Relaxed crystal structures

Sc5Se6 (C2/m), relaxed in r2SCAN:
{"group": "C2/m", "cell": {"a": 6.651, "b": 11.497, "c": 6.654, "beta": 109.53}, "sites": [["Sc", "2a", 0, 0, 0], ["Sc", "4g", 0, 0.3354, 0], ["Sc", "4h", 0, 0.1648, 0.5], ["Se", "4i", 0.2521, 0, 0.7463], ["Se", "8j", 0.2486, 0.3341, 0.7491]]}

SrScSbS (P4/nmm), relaxed in r2SCAN:
{"group": "P4/nmm", "origin": 2, "cell": {"a": 4.205, "c": 11.94}, "sites": [["Sc", "2c", 0.25, 0.25, 0.8648], ["Sb", "2c", 0.25, 0.25, 0.1119], ["Sr", "2c", 0.25, 0.25, 0.3775], ["S", "2c", 0.25, 0.25, 0.6334]]}

Ca2Sc5As5S2 (I4/mmm), relaxed in r2SCAN:
{"group": "I4/mmm", "cell": {"a": 3.906, "c": 38.895}, "sites": [["Sc", "2a", 0, 0, 0], ["As", "4e", 0, 0, 0.0704], ["Sc", "4e", 0, 0, 0.1408], ["S", "4e", 0, 0, 0.212], ["Ca", "4e", 0, 0, 0.286], ["As", "4e", 0, 0, 0.3601], ["Sc", "4e", 0, 0, 0.4299], ["As", "2b", 0, 0, 0.5]]}

Sr2LaSc4Sb4S3 (I4/mmm), relaxed in r2SCAN:
{"group": "I4/mmm", "cell": {"a": 4.183, "c": 41.618}, "sites": [["La", "2a", 0, 0, 0], ["Sb", "4e", 0, 0, 0.0748], ["Sc", "4e", 0, 0, 0.1457], ["S", "4e", 0, 0, 0.2118], ["Sr", "4e", 0, 0, 0.2853], ["Sb", "4e", 0, 0, 0.3615], ["Sc", "4e", 0, 0, 0.4326], ["S", "2b", 0, 0, 0.5]]}

Ba2Sc4Pt3Sb4S2 (P-4m2), relaxed in r2SCAN:
{"group": "P-4m2", "cell": {"a": 4.445, "c": 18.995}, "sites": [["Pt", "1a", 0, 0, 0], ["Pt", "2f", 0.5, 0.5, 0.1674], ["Sc", "2g", 0, 0.5, 0.0838], ["Sb", "2g", 0, 0.5, 0.2491], ["Ba", "2g", 0, 0.5, 0.4209], ["S", "2g", 0, 0.5, 0.5951], ["Sc", "2g", 0, 0.5, 0.7384], ["Sb", "2g", 0, 0.5, 0.915]]}

Sc4Pt3Sb4 (P-4m2), relaxed in r2SCAN:
{"group": "P-4m2", "cell": {"a": 4.429, "c": 12.626}, "sites": [["Pt", "1a", 0, 0, 0], ["Pt", "2f", 0.5, 0.5, 0.2517], ["Sc", "2g", 0, 0.5, 0.1278], ["Sb", "2g", 0, 0.5, 0.3817], ["Sc", "2g", 0, 0.5, 0.6141], ["Sb", "2g", 0, 0.5, 0.8728]]}

Ba2Sc5Pt4Sb5S2 (I-4m2), relaxed in r2SCAN:
{"group": "I-4m2", "cell": {"a": 4.454, "c": 44.352}, "sites": [["Sc", "2a", 0, 0, 0], ["Sb", "4e", 0, 0, 0.0724], ["Sc", "4e", 0, 0, 0.1479], ["S", "4e", 0, 0, 0.2093], ["Ba", "4e", 0, 0, 0.2839], ["Sb", "4e", 0, 0, 0.3574], ["Sc", "4e", 0, 0, 0.428], ["Sb", "2b", 0, 0, 0.5], ["Pt", "4f", 0, 0.5, 0.0362], ["Pt", "4f", 0, 0.5, 0.8923]]}

Ba2Sc8Ni7Sb8S2 (P-4m2), relaxed in r2SCAN:
{"group": "P-4m2", "cell": {"a": 4.315, "c": 30.698}, "sites": [["Ni", "1a", 0, 0, 0], ["Ni", "2f", 0.5, 0.5, 0.0987], ["Ni", "2e", 0, 0, 0.1976], ["Ni", "2f", 0.5, 0.5, 0.296], ["Sc", "2g", 0, 0.5, 0.0493], ["Sb", "2g", 0, 0.5, 0.1479], ["Sc", "2g", 0, 0.5, 0.2461], ["Sb", "2g", 0, 0.5, 0.3426], ["Ba", "2g", 0, 0.5, 0.4502], ["S", "2g", 0, 0.5, 0.5599], ["Sc", "2g", 0, 0.5, 0.6487], ["Sb", "2g", 0, 0.5, 0.7522], ["Sc", "2g", 0, 0.5, 0.8515], ["Sb", "2g", 0, 0.5, 0.9505]]}

Ba2Sc8Ni7Sb8S2 (P-4m2), relaxed in PBEsol:
{"group": "P-4m2", "cell": {"a": 4.274, "c": 30.38}, "sites": [["Ni", "1a", 0, 0, 0], ["Ni", "2f", 0.5, 0.5, 0.0991], ["Ni", "2e", 0, 0, 0.1983], ["Ni", "2f", 0.5, 0.5, 0.2971], ["Sc", "2g", 0, 0.5, 0.0495], ["Sb", "2g", 0, 0.5, 0.1484], ["Sc", "2g", 0, 0.5, 0.2469], ["Sb", "2g", 0, 0.5, 0.3437], ["Ba", "2g", 0, 0.5, 0.4512], ["S", "2g", 0, 0.5, 0.5596], ["Sc", "2g", 0, 0.5, 0.6468], ["Sb", "2g", 0, 0.5, 0.7512], ["Sc", "2g", 0, 0.5, 0.8509], ["Sb", "2g", 0, 0.5, 0.9503]]}

Ba2Sc8Pd7Sb8S2 (P-4m2), relaxed in r2SCAN:
{"group": "P-4m2", "cell": {"a": 4.456, "c": 31.712}, "sites": [["Pd", "1a", 0, 0, 0], ["Pd", "2f", 0.5, 0.5, 0.1006], ["Pd", "2e", 0, 0, 0.2013], ["Pd", "2f", 0.5, 0.5, 0.3012], ["Sc", "2g", 0, 0.5, 0.0503], ["Sb", "2g", 0, 0.5, 0.1509], ["Sc", "2g", 0, 0.5, 0.2514], ["Sb", "2g", 0, 0.5, 0.3496], ["Ba", "2g", 0, 0.5, 0.4525], ["S", "2g", 0, 0.5, 0.5569], ["Sc", "2g", 0, 0.5, 0.6422], ["Sb", "2g", 0, 0.5, 0.7481], ["Sc", "2g", 0, 0.5, 0.8488], ["Sb", "2g", 0, 0.5, 0.9497]]}

Ba2Sc8ZrPd8Sb9S2 (I-4m2), relaxed in PBEsol:
{"group": "I-4m2", "cell": {"a": 4.416, "c": 69.23}, "sites": [["Zr", "2a", 0, 0, 0], ["Sb", "4e", 0, 0, 0.0463], ["Sc", "4e", 0, 0, 0.0922], ["Sb", "4e", 0, 0, 0.1379], ["Sc", "4e", 0, 0, 0.1865], ["S", "4e", 0, 0, 0.2244], ["Ba", "4e", 0, 0, 0.2711], ["Sb", "4e", 0, 0, 0.3177], ["Sc", "4e", 0, 0, 0.3622], ["Sb", "4e", 0, 0, 0.4081], ["Sc", "4e", 0, 0, 0.4538], ["Sb", "2b", 0, 0, 0.5], ["Pd", "4f", 0, 0.5, 0.0231], ["Pd", "4f", 0, 0.5, 0.9311], ["Pd", "4f", 0, 0.5, 0.1147], ["Pd", "4f", 0, 0.5, 0.8397]]}

Ba2Sc8Pd6CuSb8S2 (P-4m2), relaxed in r2SCAN:
{"group": "P-4m2", "cell": {"a": 4.443, "c": 31.671}, "sites": [["Cu", "1a", 0, 0, 0], ["Pd", "2f", 0.5, 0.5, 0.0991], ["Pd", "2e", 0, 0, 0.2001], ["Pd", "2f", 0.5, 0.5, 0.3005], ["Sc", "2g", 0, 0.5, 0.0491], ["Sb", "2g", 0, 0.5, 0.1499], ["Sc", "2g", 0, 0.5, 0.251], ["Sb", "2g", 0, 0.5, 0.3495], ["Ba", "2g", 0, 0.5, 0.4525], ["S", "2g", 0, 0.5, 0.557], ["Sc", "2g", 0, 0.5, 0.642], ["Sb", "2g", 0, 0.5, 0.7489], ["Sc", "2g", 0, 0.5, 0.8499], ["Sb", "2g", 0, 0.5, 0.9519]]}

Ba2Sc12Pd10CuSb12S2 (P-4m2), relaxed in r2SCAN:
{"group": "P-4m2", "cell": {"a": 4.456, "c": 44.359}, "sites": [["Cu", "1a", 0, 0, 0], ["Pd", "2f", 0.5, 0.5, 0.0706], ["Pd", "2e", 0, 0, 0.1425], ["Pd", "2f", 0.5, 0.5, 0.2144], ["Pd", "2e", 0, 0, 0.2864], ["Pd", "2f", 0.5, 0.5, 0.3579], ["Sc", "2g", 0, 0.5, 0.0348], ["Sb", "2g", 0, 0.5, 0.1067], ["Sc", "2g", 0, 0.5, 0.1787], ["Sb", "2g", 0, 0.5, 0.2505], ["Sc", "2g", 0, 0.5, 0.3224], ["Sb", "2g", 0, 0.5, 0.3926], ["Ba", "2g", 0, 0.5, 0.4661], ["S", "2g", 0, 0.5, 0.5407], ["Sc", "2g", 0, 0.5, 0.6014], ["Sb", "2g", 0, 0.5, 0.6774], ["Sc", "2g", 0, 0.5, 0.7493], ["Sb", "2g", 0, 0.5, 0.8215], ["Sc", "2g", 0, 0.5, 0.8934], ["Sb", "2g", 0, 0.5, 0.9658]]}

Ba2Sc12Pd10CuSb12S2 (Pmm2), relaxed in r2SCAN:
{"group": "Pmm2", "cell": {"a": 4.451, "b": 4.462, "c": 44.329}, "sites": [["Cu", "1d", 0.5, 0.5, 0.3599], ["Pd", "1a", 0, 0, 0.0015], ["Pd", "1a", 0, 0, 0.1455], ["Pd", "1a", 0, 0, 0.2894], ["Pd", "1a", 0, 0, 0.7135], ["Pd", "1a", 0, 0, 0.8575], ["Pd", "1d", 0.5, 0.5, 0.0735], ["Pd", "1d", 0.5, 0.5, 0.2175], ["Pd", "1d", 0.5, 0.5, 0.642], ["Pd", "1d", 0.5, 0.5, 0.7855], ["Pd", "1d", 0.5, 0.5, 0.9295], ["Sc", "1b", 0, 0.5, 0.0373], ["Sb", "1b", 0, 0.5, 0.1095], ["Sc", "1b", 0, 0.5, 0.1813], ["Sb", "1b", 0, 0.5, 0.2533], ["Sc", "1b", 0, 0.5, 0.3247], ["Sb", "1b", 0, 0.5, 0.3926], ["Ba", "1b", 0, 0.5, 0.4662], ["S", "1b", 0, 0.5, 0.5407], ["Sc", "1b", 0, 0.5, 0.6012], ["Sb", "1b", 0, 0.5, 0.6773], ["Sc", "1b", 0, 0.5, 0.7492], ["Sb", "1b", 0, 0.5, 0.8215], ["Sc", "1b", 0, 0.5, 0.8933], ["Sb", "1b", 0, 0.5, 0.9655], ["Sb", "1c", 0.5, 0, 0.0375], ["Sc", "1c", 0.5, 0, 0.1093], ["Sb", "1c", 0.5, 0, 0.1815], ["Sc", "1c", 0.5, 0, 0.2535], ["Sb", "1c", 0.5, 0, 0.3262], ["Sc", "1c", 0.5, 0, 0.4005], ["S", "1c", 0.5, 0, 0.4598], ["Ba", "1c", 0.5, 0, 0.5337], ["Sb", "1c", 0.5, 0, 0.6074], ["Sc", "1c", 0.5, 0, 0.6775], ["Sb", "1c", 0.5, 0, 0.7495], ["Sc", "1c", 0.5, 0, 0.8213], ["Sb", "1c", 0.5, 0, 0.8935], ["Sc", "1c", 0.5, 0, 0.9653]]}
